Relaxed structures: Fddd TiSi2(010) on I-42d ZnSnAs2(110)

7 cells of TiSi2(010) on 3 of ZnSnAs2(110), with [30-1] along [1-10]; the film is strained by +3.2% and −1.1% in the plane and −0.1% along its normal. The learned potential PET-MAD placed the film on the substrate, for up to three pairs of terminations. DFT then relaxed up to 6 Å on each side of the interface, with the rest of the substrate held and the rest of the film rigid, and the same atoms of each slab alone.

The strained slab of Fddd TiSi2(010) alone (84 Si and 42 Ti atoms), relaxed in r2SCAN+rVV10:
126
Lattice="4.7749 6.7572 0 -16.7311 6.7572 0 0 0 25.6" pbc="T T F"
Si -8.507 7.802 7.147
Si -0.197 2.185 7.163
Si -4.307 5.064 7.157
Si -12.763 6.098 7.165
Si 0.014 6.833 7.151
Si -4.009 9.809 7.153
Si -12.383 10.993 7.169
Ti -2.015 3.891 7.693
Ti -10.549 4.848 7.69
Ti 2.425 5.814 7.699
Ti -6.123 6.779 7.699
Ti -14.649 7.742 7.686
Ti -1.679 8.702 7.699
Ti -10.214 9.67 7.684
Si -4.177 2.845 8.417
Si 0.273 4.722 8.438
Si 4.69 6.697 8.407
Si -3.847 7.645 8.42
Si -12.394 8.649 8.37
Si -7.953 10.588 8.403
Si -8.274 5.712 8.454
Si -2.101 1.469 8.797
Si 2.344 3.391 8.773
Si -6.205 4.363 8.8
Si -1.792 6.292 8.837
Si -10.342 7.269 8.825
Si -5.883 9.197 8.819
Si -9.976 12.089 8.772
Ti 0.113 2.41 9.797
Ti -3.991 5.304 9.786
Ti -12.528 6.266 9.796
Ti 0.451 7.243 9.762
Ti -8.087 8.205 9.764
Ti -3.647 10.133 9.777
Ti -12.187 11.091 9.807
Si -1.956 3.836 10.418
Si -10.491 4.797 10.416
Si 2.482 5.772 10.413
Si -6.055 6.733 10.417
Si -14.583 7.707 10.407
Si -1.615 8.663 10.416
Si -10.15 9.629 10.407
Si -4.171 2.872 11.058
Si 0.265 4.808 11.063
Si -8.271 5.769 11.065
Si 4.705 6.739 11.056
Si -3.833 7.7 11.059
Si -12.365 8.668 11.05
Si -7.93 10.592 11.051
Ti -2.107 1.435 11.679
Ti 2.326 3.37 11.678
Ti -6.207 4.332 11.681
Ti -1.768 6.262 11.682
Ti -10.301 7.225 11.682
Ti -5.864 9.156 11.684
Ti -9.968 12.055 11.674
Si 0.111 2.396 12.515
Si -3.987 5.292 12.515
Si -12.522 6.258 12.515
Si 0.45 7.223 12.515
Si -8.085 8.188 12.515
Si -3.648 10.119 12.515
Si -12.183 11.084 12.515
Si -1.94 3.843 13.085
Si -10.474 4.808 13.085
Si 2.497 5.774 13.085
Si -6.038 6.739 13.085
Si -14.572 7.704 13.085
Si -1.601 8.67 13.085
Si -10.136 9.635 13.085
Ti -4.159 2.877 13.857
Ti 0.278 4.808 13.857
Ti -8.257 5.773 13.857
Ti 4.714 6.739 13.857
Ti -3.821 7.704 13.857
Ti -12.355 8.669 13.857
Ti -7.919 10.6 13.857
Si -2.107 1.429 14.475
Si 2.33 3.36 14.475
Si -6.205 4.325 14.475
Si -1.768 6.255 14.475
Si -10.303 7.221 14.475
Si -5.867 9.152 14.475
Si -9.965 12.047 14.475
Si 0.116 2.404 15.131
Si -3.982 5.3 15.131
Si -12.517 6.265 15.131
Si 0.454 7.231 15.131
Si -8.081 8.196 15.131
Si -3.644 10.127 15.131
Si -12.179 11.092 15.131
Ti -1.943 3.845 15.821
Ti -10.478 4.81 15.821
Ti 2.494 5.775 15.821
Ti -6.041 6.741 15.821
Ti -14.576 7.706 15.821
Ti -1.605 8.671 15.821
Ti -10.139 9.637 15.821
Si -4.135 2.865 16.654
Si 0.301 4.796 16.654
Si -8.233 5.761 16.654
Si 4.738 6.726 16.654
Si -3.797 7.692 16.654
Si -12.332 8.657 16.654
Si -7.895 10.588 16.654
Si -2.147 1.502 16.963
Si 2.289 3.433 16.963
Si -6.245 4.398 16.963
Si -1.809 6.329 16.963
Si -10.344 7.294 16.963
Si -5.907 9.225 16.963
Si -10.005 12.121 16.963
Ti 0.14 2.367 17.861
Ti -3.958 5.263 17.861
Ti -12.493 6.229 17.861
Ti 0.478 7.194 17.861
Ti -8.056 8.159 17.861
Ti -3.62 10.09 17.861
Ti -12.155 11.055 17.861
Si -5.807 2.576 18.416
Si -1.37 4.507 18.416
Si -9.905 5.472 18.416
Si 3.066 6.437 18.416
Si -5.468 7.403 18.416
Si -14.003 8.368 18.416
Si -9.567 10.299 18.416
